Relaxed structures: P63/mmc BN(0001) on I-42d CuGaSe2(101)

12 cells of BN(0001) on 2 of CuGaSe2(101), with [5-4-10] along [11-1]; the film is strained by +4.5% and +1.8% in the plane and +0.4% along its normal. The learned potential PET-MAD placed the film on the substrate, for up to three pairs of terminations. DFT then relaxed up to 6 Å on each side of the interface, with the rest of the substrate held and the rest of the film rigid, and the same atoms of each slab alone.

The interface (72 B, 20 Cu, 20 Ga, 72 N and 40 Se atoms), relaxed in r2SCAN+rVV10:
224
Lattice="-2.7971 6.1885 0 -8.3915 -6.1885 0 0 0 57.6" pbc="T T F"
Se -7.374 1.667 6.8
Se -1.78 1.667 6.8
Cu -8.472 -5.806 7.49
Cu -5.675 0.382 7.49
Cu -8.714 -3.24 8.085
Cu -5.917 2.949 8.085
Se -9.686 -0.962 8.383
Se -4.092 -0.962 8.383
Ga -8.307 1.01 8.891
Ga -2.712 1.01 8.891
Se -6.971 -3.348 9.636
Se -4.174 2.841 9.636
Ga -5.59 -1.436 10.233
Ga -2.793 4.752 10.233
Se -6.996 0.419 10.871
Se -1.402 0.419 10.871
Cu -8.397 -3.923 11.475
Cu -5.6 2.265 11.475
Se -9.768 -2.063 12.098
Se -4.174 -2.063 12.098
Cu -8.392 -0.199 12.722
Cu -2.797 -0.199 12.722
Se -6.993 -4.535 13.327
Se -4.196 1.654 13.327
Ga -5.594 -2.662 13.97
Ga -2.797 3.527 13.97
Se -7.014 -0.798 14.593
Se -1.42 -0.798 14.593
Ga -8.392 -5.124 15.217
Ga -5.594 1.065 15.217
Se -6.993 2.938 15.86
Se -1.399 2.938 15.86
Cu -8.392 -1.397 16.465
Cu -2.797 -1.397 16.465
Se -9.768 0.466 17.088
Se -4.174 0.466 17.088
Cu -5.594 -3.859 17.712
Cu -2.797 2.329 17.712
Se -6.993 -2.006 18.317
Se -4.196 4.183 18.317
Ga -5.594 -0.133 18.96
Ga -2.797 6.055 18.96
Se -7.014 1.73 19.584
Se -1.42 1.73 19.584
Ga -8.392 -2.595 20.207
Ga -5.594 3.593 20.207
Se -9.79 -0.722 20.85
Se -4.196 -0.722 20.85
Cu -8.392 1.131 21.455
Cu -2.797 1.131 21.455
Se -6.971 -3.194 22.079
Se -4.174 2.994 22.079
Cu -5.594 -1.331 22.703
Cu -2.797 4.858 22.703
Se -6.993 0.523 23.307
Se -1.399 0.523 23.307
Ga -8.392 -3.793 23.95
Ga -5.594 2.396 23.95
Se -9.812 -1.93 24.574
Se -4.217 -1.93 24.574
Ga -8.392 -0.066 25.198
Ga -2.797 -0.066 25.198
Se -6.998 -4.398 25.848
Se -4.2 1.79 25.848
Cu -5.604 -2.533 26.459
Cu -2.804 3.654 26.46
Se -6.986 -0.664 27.07
Se -1.386 -0.66 27.066
Cu -8.282 -5.084 27.781
Cu -5.488 1.101 27.777
Se -9.696 -3.172 28.213
Se -6.901 3.014 28.209
Ga -8.399 -1.209 28.98
Ga -2.81 -1.209 28.965
Ga -5.976 -3.594 29.58
Ga -3.186 2.591 29.57
Se -9.871 0.525 29.769
Se -4.282 0.521 29.764
Se -4.19 4.314 30.735
Se -6.978 -1.871 30.751
B -8.444 -5.18 33.99
N -7.825 -3.809 33.994
B -6.349 -3.632 33.993
B -8.679 -2.601 33.994
N -5.725 -2.261 33.998
B -4.248 -2.085 33.994
N -8.055 -1.232 34.003
B -6.579 -1.052 33.997
N -3.627 -0.714 33.988
B -2.151 -0.538 34.006
N -10.387 -0.198 33.993
B -8.911 -0.026 33.99
N -5.956 0.317 33.986
B -4.481 0.495 33.985
N -1.53 0.833 33.986
N -8.29 1.348 33.978
B -6.812 1.524 33.985
N -3.859 1.866 33.985
B -2.384 2.039 33.988
N -6.191 2.896 33.99
B -4.714 3.073 34.001
N -1.765 3.41 33.988
N -4.093 4.445 34.036
B -2.617 4.62 34.01
N -8.463 -5.163 37.285
B -7.839 -3.792 37.286
N -6.362 -3.618 37.286
N -8.696 -2.587 37.286
B -5.743 -2.245 37.283
N -4.267 -2.07 37.285
B -8.074 -1.215 37.283
N -6.597 -1.037 37.285
B -3.646 -0.699 37.286
N -2.17 -0.521 37.286
B -10.405 -0.182 37.283
N -8.927 -0.006 37.285
B -5.974 0.334 37.285
N -4.497 0.511 37.285
B -1.548 0.85 37.283
B -8.304 1.365 37.287
N -6.828 1.542 37.285
B -3.878 1.883 37.285
N -2.402 2.058 37.284
B -6.207 2.913 37.282
N -4.732 3.089 37.285
B -1.781 3.43 37.287
B -4.113 4.461 37.285
N -2.637 4.636 37.286
B -8.466 -5.202 40.537
N -7.845 -3.832 40.537
B -6.368 -3.655 40.537
B -8.699 -2.624 40.537
N -5.747 -2.285 40.537
B -4.27 -2.108 40.537
N -8.078 -1.253 40.537
B -6.601 -1.077 40.537
N -3.649 -0.738 40.537
B -2.172 -0.561 40.537
N -10.409 -0.222 40.537
B -8.932 -0.046 40.537
N -5.98 0.294 40.537
B -4.503 0.47 40.537
N -1.551 0.81 40.537
N -8.311 1.325 40.537
B -6.834 1.502 40.537
N -3.882 1.841 40.537
B -2.406 2.017 40.537
N -6.213 2.872 40.537
B -4.737 3.049 40.537
N -1.784 3.388 40.537
N -4.115 4.419 40.537
B -2.639 4.596 40.537
N -8.468 -5.194 43.788
B -7.846 -3.823 43.787
N -6.37 -3.647 43.788
N -8.701 -2.615 43.788
B -5.748 -2.276 43.787
N -4.272 -2.1 43.788
B -8.079 -1.245 43.787
N -6.603 -1.068 43.788
B -3.65 -0.729 43.787
N -2.174 -0.553 43.788
B -10.41 -0.213 43.787
N -8.934 -0.037 43.788
B -5.981 0.302 43.787
N -4.505 0.479 43.788
B -1.553 0.818 43.787
B -8.312 1.334 43.787
N -6.836 1.51 43.788
B -3.884 1.849 43.787
N -2.407 2.026 43.788
B -6.215 2.881 43.787
N -4.738 3.057 43.788
B -1.786 3.397 43.787
B -4.117 4.428 43.787
N -2.64 4.604 43.788
B -8.463 -5.217 47.193
N -7.842 -3.846 47.192
B -6.365 -3.67 47.193
B -8.696 -2.639 47.193
N -5.744 -2.299 47.192
B -4.267 -2.123 47.193
N -8.075 -1.268 47.192
B -6.598 -1.092 47.193
N -3.646 -0.752 47.192
B -2.169 -0.576 47.193
N -10.406 -0.236 47.192
B -8.929 -0.06 47.193
N -5.977 0.28 47.192
B -4.5 0.455 47.193
N -1.548 0.795 47.192
N -8.308 1.311 47.192
B -6.831 1.487 47.193
N -3.879 1.827 47.192
B -2.402 2.003 47.193
N -6.21 2.858 47.192
B -4.733 3.034 47.193
N -1.781 3.374 47.192
N -4.112 4.405 47.192
B -2.635 4.581 47.193
N -8.453 -5.192 50.585
B -7.831 -3.821 50.583
N -6.355 -3.645 50.585
N -8.686 -2.614 50.585
B -5.733 -2.274 50.583
N -4.257 -2.098 50.585
B -8.064 -1.242 50.583
N -6.588 -1.067 50.585
B -3.635 -0.727 50.583
N -2.159 -0.551 50.585
B -10.395 -0.211 50.583
N -8.919 -0.035 50.585
B -5.966 0.305 50.583
N -4.49 0.48 50.585
B -1.537 0.82 50.583
B -8.297 1.336 50.583
N -6.821 1.512 50.585
B -3.868 1.852 50.583
N -2.392 2.028 50.585
B -6.199 2.883 50.583
N -4.723 3.059 50.585
B -1.771 3.399 50.583
B -4.101 4.43 50.583
N -2.625 4.606 50.585

The strained slab of P63/mmc BN(0001) alone (72 B and 72 N atoms), relaxed in r2SCAN+rVV10:
144
Lattice="-2.7971 6.1885 0 -8.3915 -6.1885 0 0 0 30.24" pbc="T T F"
B -8.468 -5.215 6.701
N -7.848 -3.844 6.7
B -6.37 -3.668 6.701
B -8.702 -2.637 6.701
N -5.75 -2.296 6.7
B -4.273 -2.121 6.701
N -8.081 -1.265 6.7
B -6.604 -1.09 6.701
N -3.652 -0.749 6.7
B -2.175 -0.574 6.701
N -10.412 -0.234 6.7
B -8.935 -0.058 6.701
N -5.983 0.282 6.7
B -4.506 0.457 6.701
N -1.554 0.798 6.7
N -8.314 1.313 6.7
B -6.837 1.489 6.701
N -3.885 1.829 6.7
B -2.408 2.004 6.701
N -6.216 2.861 6.7
B -4.739 3.036 6.701
N -1.787 3.376 6.7
N -4.118 4.408 6.7
B -2.641 4.583 6.701
N -8.478 -5.184 10.089
B -7.856 -3.812 10.089
N -6.38 -3.637 10.089
N -8.711 -2.605 10.089
B -5.758 -2.265 10.089
N -4.282 -2.089 10.089
B -8.089 -1.234 10.089
N -6.613 -1.058 10.089
B -3.66 -0.718 10.089
N -2.184 -0.542 10.089
B -10.421 -0.203 10.089
N -8.944 -0.027 10.089
B -5.992 0.313 10.089
N -4.515 0.489 10.089
B -1.563 0.829 10.089
B -8.322 1.344 10.089
N -6.846 1.521 10.089
B -3.894 1.86 10.089
N -2.417 2.036 10.089
B -6.224 2.892 10.089
N -4.748 3.068 10.089
B -1.796 3.407 10.089
B -4.127 4.439 10.089
N -2.65 4.615 10.089
B -8.481 -5.197 13.491
N -7.86 -3.826 13.491
B -6.383 -3.65 13.491
B -8.714 -2.618 13.491
N -5.762 -2.279 13.491
B -4.286 -2.103 13.491
N -8.093 -1.248 13.491
B -6.617 -1.071 13.491
N -3.664 -0.732 13.491
B -2.188 -0.556 13.491
N -10.424 -0.216 13.491
B -8.947 -0.04 13.491
N -5.995 0.299 13.491
B -4.519 0.476 13.491
N -1.566 0.815 13.491
N -8.326 1.331 13.491
B -6.85 1.507 13.491
N -3.897 1.846 13.491
B -2.421 2.023 13.491
N -6.228 2.878 13.491
B -4.752 3.054 13.491
N -1.8 3.393 13.491
N -4.13 4.425 13.491
B -2.654 4.601 13.491
N -8.483 -5.189 16.742
B -7.861 -3.818 16.741
N -6.385 -3.641 16.742
N -8.716 -2.61 16.742
B -5.764 -2.271 16.741
N -4.287 -2.094 16.742
B -8.095 -1.239 16.741
N -6.618 -1.063 16.742
B -3.666 -0.724 16.741
N -2.189 -0.547 16.742
B -10.425 -0.208 16.741
N -8.949 -0.032 16.742
B -5.997 0.308 16.741
N -4.52 0.484 16.742
B -1.568 0.824 16.741
B -8.328 1.339 16.741
N -6.851 1.516 16.742
B -3.899 1.855 16.741
N -2.423 2.031 16.742
B -6.23 2.886 16.741
N -4.753 3.063 16.742
B -1.801 3.402 16.741
B -4.132 4.434 16.741
N -2.656 4.61 16.742
B -8.478 -5.212 20.147
N -7.857 -3.841 20.147
B -6.38 -3.665 20.147
B -8.711 -2.633 20.147
N -5.759 -2.293 20.147
B -4.282 -2.118 20.147
N -8.09 -1.262 20.147
B -6.613 -1.086 20.147
N -3.661 -0.746 20.147
B -2.184 -0.57 20.147
N -10.421 -0.231 20.147
B -8.944 -0.055 20.147
N -5.992 0.285 20.147
B -4.515 0.461 20.147
N -1.563 0.801 20.147
N -8.323 1.317 20.147
B -6.846 1.492 20.147
N -3.894 1.832 20.147
B -2.417 2.008 20.147
N -6.225 2.864 20.147
B -4.748 3.039 20.147
N -1.796 3.379 20.147
N -4.127 4.411 20.147
B -2.65 4.587 20.147
N -8.468 -5.187 23.54
B -7.846 -3.816 23.538
N -6.37 -3.64 23.54
N -8.701 -2.608 23.54
B -5.748 -2.268 23.538
N -4.272 -2.093 23.54
B -8.079 -1.237 23.538
N -6.603 -1.061 23.54
B -3.651 -0.721 23.538
N -2.174 -0.545 23.54
B -10.41 -0.205 23.538
N -8.934 -0.03 23.54
B -5.981 0.31 23.538
N -4.505 0.486 23.54
B -1.553 0.826 23.538
B -8.312 1.342 23.538
N -6.836 1.517 23.54
B -3.884 1.857 23.538
N -2.408 2.033 23.54
B -6.215 2.889 23.538
N -4.738 3.064 23.54
B -1.786 3.404 23.538
B -4.117 4.436 23.538
N -2.641 4.612 23.54

The interface (72 B, 20 Cu, 20 Ga, 72 N and 40 Se atoms), relaxed in r2SCAN+rVV10:
224
Lattice="-2.7971 6.1885 0 -8.3915 -6.1885 0 0 0 57.6" pbc="T T F"
Se -9.774 -0.883 7.06
Se -4.179 -0.883 7.06
Se -7.077 -3.274 8.071
Se -4.28 2.914 8.071
Ga -8.784 0.838 8.248
Ga -3.19 0.838 8.248
Ga -5.606 -1.532 8.845
Ga -2.809 4.657 8.845
Se -6.907 0.423 9.624
Se -1.313 0.423 9.624
Cu -8.279 -3.852 10.064
Cu -5.482 2.336 10.064
Se -9.787 -2.083 10.761
Se -4.193 -2.083 10.761
Cu -8.424 -0.21 11.377
Cu -2.83 -0.21 11.377
Se -6.998 -4.522 11.995
Se -4.201 1.666 11.995
Ga -5.594 -2.662 12.637
Ga -2.797 3.527 12.637
Se -7.014 -0.798 13.26
Se -1.42 -0.798 13.26
Ga -8.392 -5.124 13.884
Ga -5.594 1.065 13.884
Se -6.993 2.938 14.527
Se -1.399 2.938 14.527
Cu -8.392 -1.397 15.132
Cu -2.797 -1.397 15.132
Se -9.768 0.466 15.755
Se -4.174 0.466 15.755
Cu -5.594 -3.859 16.379
Cu -2.797 2.329 16.379
Se -6.993 -2.006 16.984
Se -4.196 4.183 16.984
Ga -5.594 -0.133 17.627
Ga -2.797 6.055 17.627
Se -7.014 1.73 18.25
Se -1.42 1.73 18.25
Ga -8.392 -2.595 18.874
Ga -5.594 3.593 18.874
Se -9.79 -0.722 19.517
Se -4.196 -0.722 19.517
Cu -8.392 1.131 20.122
Cu -2.797 1.131 20.122
Se -6.971 -3.194 20.746
Se -4.174 2.994 20.746
Cu -5.594 -1.331 21.369
Cu -2.797 4.858 21.369
Se -6.993 0.523 21.974
Se -1.399 0.523 21.974
Ga -8.392 -3.793 22.617
Ga -5.594 2.396 22.617
Se -9.812 -1.93 23.241
Se -4.217 -1.93 23.241
Ga -8.392 -0.066 23.864
Ga -2.797 -0.066 23.864
Se -6.993 -4.382 24.508
Se -4.196 1.806 24.508
Cu -5.594 -2.529 25.112
Cu -2.797 3.66 25.112
Se -6.971 -0.665 25.736
Se -1.377 -0.665 25.736
Cu -8.39 -5.002 26.346
Cu -5.588 1.183 26.351
Se -6.972 3.046 26.927
Se -1.381 3.046 26.93
Ga -8.373 -1.294 27.609
Ga -2.779 -1.294 27.613
Se -9.76 0.616 28.171
Se -4.176 0.61 28.188
Ga -5.493 -3.74 28.873
Ga -2.699 2.441 28.878
Se -6.884 -1.8 29.479
Se -4.086 4.38 29.483
Cu -5.883 0.442 29.748
Cu -0.275 0.428 29.72
Cu -8.435 -3.126 30.454
Cu -5.637 3.064 30.474
Se -7.383 1.746 30.941
Se -1.765 1.718 30.928
N -8.659 -4.974 34.008
B -8.037 -3.606 33.994
N -6.563 -3.431 33.985
N -8.891 -2.401 33.98
B -5.939 -2.061 33.982
N -4.463 -1.882 33.984
B -8.271 -1.028 33.983
N -6.793 -0.852 33.98
B -3.841 -0.511 33.988
N -2.365 -0.333 33.991
B -10.604 0.006 33.992
N -9.126 0.181 33.988
B -6.173 0.521 34.016
N -4.696 0.696 33.994
B -1.744 1.038 34.017
B -8.504 1.552 34.016
B -4.073 2.066 34.011
N -2.602 2.243 34.049
B -6.406 3.099 34.008
N -4.929 3.272 33.976
B -1.977 3.61 34.008
B -4.309 4.647 33.982
N -2.831 4.819 33.984
N -7.027 1.728 34.06
B -8.647 -5.042 37.237
N -8.025 -3.672 37.24
B -6.55 -3.495 37.238
B -8.88 -2.464 37.238
N -5.926 -2.125 37.24
B -4.45 -1.947 37.239
N -8.259 -1.091 37.241
B -6.781 -0.917 37.238
N -3.827 -0.577 37.239
B -2.352 -0.401 37.239
N -10.589 -0.06 37.239
B -9.113 0.116 37.238
N -6.161 0.457 37.236
B -4.683 0.63 37.237
N -1.731 0.97 37.239
N -8.493 1.486 37.238
B -7.016 1.664 37.233
N -4.064 2.004 37.24
B -2.586 2.178 37.236
N -6.394 3.034 37.24
B -4.918 3.212 37.242
N -1.966 3.551 37.241
N -4.294 4.582 37.242
B -2.819 4.758 37.24
N -8.643 -4.988 40.492
B -8.021 -3.617 40.493
N -6.545 -3.441 40.492
N -8.876 -2.409 40.492
B -5.923 -2.07 40.493
N -4.447 -1.893 40.492
B -8.254 -1.038 40.493
N -6.778 -0.862 40.492
B -3.825 -0.523 40.493
N -2.349 -0.346 40.492
B -10.585 -0.007 40.493
N -9.109 0.169 40.492
B -6.156 0.509 40.493
N -4.68 0.685 40.492
B -1.728 1.024 40.493
B -8.487 1.54 40.493
N -7.011 1.717 40.492
B -4.059 2.056 40.493
N -2.582 2.232 40.492
B -6.389 3.087 40.493
N -4.913 3.264 40.492
B -1.961 3.603 40.493
B -4.292 4.634 40.493
N -2.815 4.811 40.492
B -8.641 -4.996 43.743
N -8.019 -3.626 43.743
B -6.543 -3.449 43.743
B -8.874 -2.418 43.743
N -5.921 -2.078 43.743
B -4.445 -1.902 43.743
N -8.252 -1.047 43.743
B -6.776 -0.871 43.743
N -3.824 -0.531 43.743
B -2.347 -0.355 43.743
N -10.584 -0.016 43.743
B -9.107 0.161 43.743
N -6.155 0.5 43.743
B -4.678 0.677 43.743
N -1.726 1.016 43.743
N -8.486 1.532 43.743
B -7.009 1.708 43.743
N -4.057 2.047 43.743
B -2.58 2.224 43.743
N -6.388 3.079 43.743
B -4.912 3.255 43.743
N -1.959 3.594 43.743
N -4.29 4.626 43.743
B -2.814 4.802 43.743
N -8.646 -4.973 47.148
B -8.025 -3.602 47.149
N -6.548 -3.426 47.148
N -8.879 -2.395 47.148
B -5.927 -2.055 47.149
N -4.45 -1.879 47.148
B -8.258 -1.024 47.149
N -6.781 -0.848 47.148
B -3.829 -0.508 47.149
N -2.352 -0.332 47.148
B -10.589 0.008 47.149
N -9.112 0.184 47.148
B -6.16 0.523 47.149
N -4.683 0.699 47.148
B -1.731 1.039 47.149
B -8.491 1.555 47.149
N -7.014 1.731 47.148
B -4.062 2.071 47.149
N -2.585 2.247 47.148
B -6.393 3.102 47.149
N -4.916 3.278 47.148
B -1.964 3.618 47.149
B -4.295 4.649 47.149
N -2.818 4.825 47.148
B -8.656 -4.998 50.539
N -8.034 -3.627 50.541
B -6.558 -3.451 50.539
B -8.889 -2.42 50.539
N -5.937 -2.08 50.541
B -4.46 -1.904 50.539
N -8.268 -1.049 50.541
B -6.791 -0.873 50.539
N -3.839 -0.533 50.541
B -2.363 -0.357 50.539
N -10.598 -0.017 50.541
B -9.122 0.159 50.539
N -6.17 0.499 50.541
B -4.694 0.674 50.539
N -1.741 1.014 50.541
N -8.501 1.53 50.541
B -7.024 1.706 50.539
N -4.072 2.046 50.541
B -2.596 2.221 50.539
N -6.403 3.077 50.541
B -4.927 3.253 50.539
N -1.974 3.593 50.541
N -4.305 4.624 50.541
B -2.829 4.8 50.539
